Relaxed structures from a DFT study of these cases:
- a layer of atomic H on the Si-terminated tetragonal WSi2(112) surface; 9.7 H atoms/nm²
- subsurface interstitial H under the Si-terminated tetragonal WSi2(112) surface
- inward diffusion of H at the Si-terminated tetragonal WSi2(112) surface
- outward diffusion of H at the Si-terminated tetragonal WSi2(112) surface
- the transition state for diffusion of H into the Si-terminated tetragonal WSi2(112) surface

They can include metastable forms, forms that only their symmetry keeps from distorting, and reference structures, such as a clean host or a free molecule. Many lattices were held, and may come from another functional. Learned potentials proposed many of the starting structures, and made any amorphous part.

A slab (8 H, 48 Si and 20 W atoms), relaxed in rev-vdW-DF2 with the first 20 atoms held:
76
Lattice="9.1245 0 0 -4.5622 9.0855 0 0 0 24" pbc="T T F"
Si 2.281 3.577 5.5
Si 6.843 3.577 5.5
Si -2.281 8.12 5.5
Si 2.281 8.12 5.5
Si 0 2.423 6.17
Si 4.562 2.423 6.17
Si 0 6.966 6.17
Si 4.562 6.966 6.17
W 2.281 1.302 6.821
W 6.843 1.302 6.821
W -2.281 5.844 6.821
W 2.281 5.844 6.821
Si 0 0.18 7.473
Si 4.562 0.18 7.473
Si 0 4.723 7.473
Si 4.562 4.723 7.473
Si 2.281 3.569 8.143
Si 6.843 3.569 8.143
Si -2.281 8.111 8.143
Si 2.281 8.111 8.143
W 0.002 2.437 8.825
W 4.56 2.438 8.825
W 0.003 6.984 8.823
W 4.561 6.986 8.824
Si 2.28 1.304 9.42
Si 6.844 1.302 9.415
Si -2.286 5.846 9.394
Si 2.282 5.849 9.421
Si 0.003 0.164 10.128
Si 4.561 0.159 10.116
Si 0.009 4.696 10.104
Si 4.561 4.7 10.106
W 2.28 3.576 10.777
W 6.846 3.573 10.765
W -2.28 8.105 10.78
W 2.281 8.121 10.776
Si 0.001 2.459 11.478
Si 4.569 2.457 11.471
Si 0.026 7.018 11.479
Si 4.542 7.015 11.468
Si -2.192 5.825 11.969
Si 2.284 1.295 12.067
Si 6.846 1.304 12.104
Si 2.292 5.842 12.073
W 0.024 0.168 12.782
W 4.55 0.164 12.767
W 0.001 4.726 12.77
W 4.545 4.692 12.755
H 5.608 6.103 13.311
Si 2.289 3.564 13.367
Si 6.852 3.563 13.366
Si -2.285 8.132 13.378
Si 2.294 8.097 13.353
Si 4.553 2.449 14.227
Si -0.016 2.47 14.212
Si 0.008 7.007 14.254
W 6.846 1.302 14.618
Si 4.531 7.157 14.572
W 2.285 1.306 14.727
W -2.302 5.843 14.737
W 2.287 5.856 14.72
Si 4.629 0.22 15.365
Si -0.011 0.322 15.442
Si -0.051 4.734 15.357
Si 4.503 4.706 15.36
Si 6.532 3.44 15.999
Si 1.967 3.521 15.996
Si -1.955 8.07 15.993
Si 2.431 8.108 15.991
H 2.449 1.582 16.449
H 2.113 6.072 16.449
H -2.377 6.045 16.465
H 2.036 3.61 17.492
H 6.584 3.56 17.502
H -2.026 8.123 17.491
H 2.439 8.149 17.492

A slab (8 H, 48 Si and 20 W atoms), relaxed in rev-vdW-DF2 with the first 20 atoms held:
76
Lattice="9.1245 0 0 -4.5622 9.0855 0 0 0 24" pbc="T T F"
Si 2.281 3.577 5.5
Si 6.843 3.577 5.5
Si -2.281 8.12 5.5
Si 2.281 8.12 5.5
Si 0 2.423 6.17
Si 4.562 2.423 6.17
Si 0 6.966 6.17
Si 4.562 6.966 6.17
W 2.281 1.302 6.821
W 6.843 1.302 6.821
W -2.281 5.844 6.821
W 2.281 5.844 6.821
Si 0 0.18 7.473
Si 4.562 0.18 7.473
Si 0 4.723 7.473
Si 4.562 4.723 7.473
Si 2.281 3.569 8.143
Si 6.843 3.569 8.143
Si -2.281 8.111 8.143
Si 2.281 8.111 8.143
W 0.001 2.439 8.824
W 4.56 2.438 8.824
W 0.004 6.984 8.825
W 4.56 6.984 8.824
Si 2.28 1.301 9.415
Si 6.843 1.306 9.416
Si -2.282 5.848 9.418
Si 2.282 5.848 9.415
Si 0.001 0.16 10.113
Si 4.563 0.159 10.116
Si -0.001 4.698 10.11
Si 4.566 4.7 10.11
W 2.28 3.571 10.77
W 6.843 3.572 10.767
W -2.284 8.113 10.775
W 2.287 8.119 10.778
Si 0 2.468 11.477
Si 4.563 2.465 11.472
Si -0.016 6.997 11.471
Si 4.562 7.006 11.486
Si 2.292 5.809 12.039
Si 2.282 1.3 12.061
Si 6.834 1.313 12.09
Si -2.283 5.835 12.069
W 0.04 0.168 12.768
W 4.54 0.164 12.762
W 0.004 4.719 12.77
W 4.552 4.717 12.764
Si 2.122 7.995 13.296
Si 2.288 3.566 13.365
Si 6.853 3.572 13.362
Si -2.287 8.1 13.367
H 3.346 8.975 14.07
Si 4.554 2.461 14.219
Si -0.01 2.462 14.254
Si -0.018 6.998 14.308
Si 4.594 6.986 14.275
W 6.838 1.307 14.617
W 2.295 1.299 14.714
W -2.283 5.821 14.719
W 2.281 5.858 14.715
Si 4.627 0.219 15.368
Si -0.049 4.716 15.367
Si 4.518 4.719 15.361
Si 0.08 0.242 15.482
Si 6.526 3.444 15.998
Si 1.982 3.515 15.99
Si -1.96 8.039 15.986
Si 2.53 8.078 16.021
H 2.502 1.586 16.43
H -2.446 6.102 16.441
H 2.121 6.087 16.445
H 2.058 3.607 17.487
H 6.568 3.552 17.501
H -1.997 8.124 17.485
H 2.499 8.141 17.52

A slab (8 H, 48 Si and 20 W atoms), relaxed in rev-vdW-DF2 with the first 20 atoms held:
76
Lattice="9.1245 0 0 -4.5622 9.0855 0 0 0 24" pbc="T T F"
Si 2.281 3.577 5.5
Si 6.843 3.577 5.5
Si -2.281 8.12 5.5
Si 2.281 8.12 5.5
Si 0 2.423 6.17
Si 4.562 2.423 6.17
Si 0 6.966 6.17
Si 4.562 6.966 6.17
W 2.281 1.302 6.821
W 6.843 1.302 6.821
W -2.281 5.844 6.821
W 2.281 5.844 6.821
Si 0 0.18 7.473
Si 4.562 0.18 7.473
Si 0 4.723 7.473
Si 4.562 4.723 7.473
Si 2.281 3.569 8.143
Si 6.843 3.569 8.143
Si -2.281 8.111 8.143
Si 2.281 8.111 8.143
W 0.001 2.438 8.826
W 4.559 2.437 8.821
W 0.003 6.985 8.824
W 4.562 6.985 8.821
Si 2.281 1.303 9.419
Si 6.841 1.304 9.417
Si -2.281 5.848 9.415
Si 2.282 5.85 9.419
Si 0 0.158 10.107
Si 4.565 0.156 10.117
Si 0.001 4.702 10.108
Si 4.563 4.699 10.109
W 2.28 3.571 10.773
W 6.846 3.572 10.762
W -2.292 8.116 10.773
W 2.293 8.121 10.779
Si 4.565 2.45 11.46
Si 0 2.464 11.467
Si -0.002 7.007 11.475
Si 4.562 7.008 11.471
Si 2.285 1.296 12.07
Si 6.843 1.307 12.098
Si -2.272 5.837 12.059
Si 2.275 5.84 12.058
W 0.027 0.171 12.819
W 4.547 0.161 12.754
W 0.006 4.724 12.764
W 4.552 4.704 12.751
Si 2.291 3.565 13.364
Si 6.851 3.572 13.358
Si -2.271 8.107 13.372
Si 2.262 8.107 13.371
Si -0.014 2.477 14.198
Si 4.552 2.453 14.21
Si 4.579 6.824 14.169
Si 0.016 7.007 14.266
H 4.679 8.489 14.47
W 6.843 1.323 14.61
W 2.291 1.308 14.729
W -2.286 5.825 14.702
W 2.293 5.851 14.715
Si 4.655 0.238 15.358
Si -0.047 4.732 15.36
Si 4.518 4.675 15.379
Si -0.049 0.517 15.693
Si 1.98 3.526 15.992
Si 6.561 3.457 15.995
Si -1.883 8.039 15.978
Si 2.583 8.092 16.004
H 2.579 1.587 16.433
H 2.139 6.098 16.442
H -2.473 6.152 16.415
H 2.042 3.609 17.49
H 6.606 3.567 17.498
H -1.922 8.108 17.478
H 2.363 8.174 17.487

A slab (8 H, 48 Si and 20 W atoms), relaxed in rev-vdW-DF2 with the first 20 atoms held:
76
Lattice="9.1245 0 0 -4.5622 9.0855 0 0 0 24" pbc="T T F"
Si 2.281 3.577 5.5
Si 6.843 3.577 5.5
Si -2.281 8.12 5.5
Si 2.281 8.12 5.5
Si 0 2.423 6.17
Si 4.562 2.423 6.17
Si 0 6.966 6.17
Si 4.562 6.966 6.17
W 2.281 1.302 6.821
W 6.843 1.302 6.821
W -2.281 5.844 6.821
W 2.281 5.844 6.821
Si 0 0.18 7.473
Si 4.562 0.18 7.473
Si 0 4.723 7.473
Si 4.562 4.723 7.473
Si 2.281 3.569 8.143
Si 6.843 3.569 8.143
Si -2.281 8.111 8.143
Si 2.281 8.111 8.143
W 0.001 2.438 8.824
W 4.56 2.436 8.823
W 0.004 6.984 8.828
W 4.56 6.983 8.827
Si 2.282 1.304 9.417
Si 6.842 1.308 9.418
Si -2.273 5.843 9.414
Si 2.279 5.846 9.419
Si 0.004 0.17 10.11
Si 4.567 0.161 10.118
Si 0.001 4.698 10.113
Si 4.559 4.678 10.099
W 2.279 3.574 10.773
W 6.844 3.573 10.768
W -2.281 8.113 10.773
W 2.275 8.119 10.776
Si 4.662 6.924 11.408
Si -0.002 2.466 11.478
Si 4.563 2.468 11.482
Si -0.005 7.003 11.482
Si 2.281 1.3 12.063
Si 6.833 1.317 12.107
Si -2.254 5.829 12.085
Si 2.268 5.822 12.062
H 3.421 7.924 12.286
W 0.033 0.176 12.769
W 4.538 0.164 12.76
W 0.003 4.718 12.773
W 4.555 4.724 12.759
Si 2.296 3.565 13.37
Si 6.845 3.567 13.37
Si -2.296 8.102 13.373
Si 2.122 8.1 13.494
Si -0.017 2.459 14.235
Si 4.556 2.463 14.233
Si -0.026 6.987 14.292
Si 4.584 7.012 14.329
W 6.849 1.296 14.616
W 2.287 1.294 14.712
W -2.292 5.823 14.724
W 2.28 5.852 14.718
Si 4.628 0.23 15.381
Si 0.027 0.254 15.384
Si -0.056 4.717 15.37
Si 4.519 4.714 15.362
Si 6.534 3.435 16.004
Si 1.962 3.507 15.993
Si -1.94 8.049 15.986
Si 2.633 8.07 16.014
H 2.463 1.582 16.431
H -2.452 6.112 16.445
H 2.098 6.083 16.444
H 6.561 3.543 17.509
H 2.049 3.594 17.489
H -1.992 8.123 17.485
H 2.544 8.126 17.511

A slab (8 H, 48 Si and 20 W atoms), relaxed in rev-vdW-DF2 with the first 20 atoms held:
76
Lattice="9.1245 0 0 -4.5622 9.0855 0 0 0 24" pbc="T T F"
Si 2.281 3.577 5.5
Si 6.843 3.577 5.5
Si -2.281 8.12 5.5
Si 2.281 8.12 5.5
Si 0 2.423 6.17
Si 4.562 2.423 6.17
Si 0 6.966 6.17
Si 4.562 6.966 6.17
W 2.281 1.302 6.821
W 6.843 1.302 6.821
W -2.281 5.844 6.821
W 2.281 5.844 6.821
Si 0 0.18 7.473
Si 4.562 0.18 7.473
Si 0 4.723 7.473
Si 4.562 4.723 7.473
Si 2.281 3.569 8.143
Si 6.843 3.569 8.143
Si -2.281 8.111 8.143
Si 2.281 8.111 8.143
W 0.002 2.437 8.825
W 4.56 2.436 8.823
W 0.002 6.985 8.83
W 4.561 6.981 8.811
Si 2.282 1.305 9.419
Si 6.841 1.308 9.419
Si -2.275 5.844 9.419
Si 2.276 5.847 9.422
Si 0.001 0.164 10.117
Si 4.566 0.158 10.119
Si 0.001 4.701 10.117
Si 4.562 4.679 10.098
W 2.277 3.576 10.776
W 6.847 3.575 10.768
W -2.286 8.113 10.777
W 2.289 8.121 10.777
Si 4.569 6.955 11.37
Si -0.002 2.468 11.47
Si 4.565 2.47 11.486
Si -0.002 6.998 11.477
Si 2.28 1.295 12.061
Si 6.848 1.307 12.102
Si -2.304 5.843 12.09
Si 2.307 5.846 12.085
W 0.025 0.159 12.764
W 4.548 0.155 12.767
W 0.003 4.725 12.775
W 4.553 4.691 12.766
H 4.496 7.477 13.06
Si 2.287 3.565 13.364
Si 6.851 3.573 13.367
Si -2.272 8.109 13.376
Si 2.246 8.103 13.36
Si 4.556 2.432 14.197
Si -0.014 2.471 14.223
Si 0.006 6.994 14.251
W 6.856 1.29 14.616
W 2.282 1.292 14.718
W -2.29 5.831 14.747
W 2.29 5.853 14.742
Si 4.579 7.018 14.773
Si 4.627 0.224 15.366
Si 0 0.281 15.409
Si 4.514 4.635 15.356
Si -0.049 4.726 15.368
Si 6.57 3.426 16.009
Si 1.971 3.503 15.998
Si -1.933 8.059 15.993
Si 2.387 8.106 15.985
H 2.439 1.579 16.438
H -2.363 6.041 16.479
H 2.086 6.046 16.467
H 6.627 3.531 17.513
H 2.028 3.587 17.496
H -2.018 8.131 17.491
H 2.422 8.152 17.486
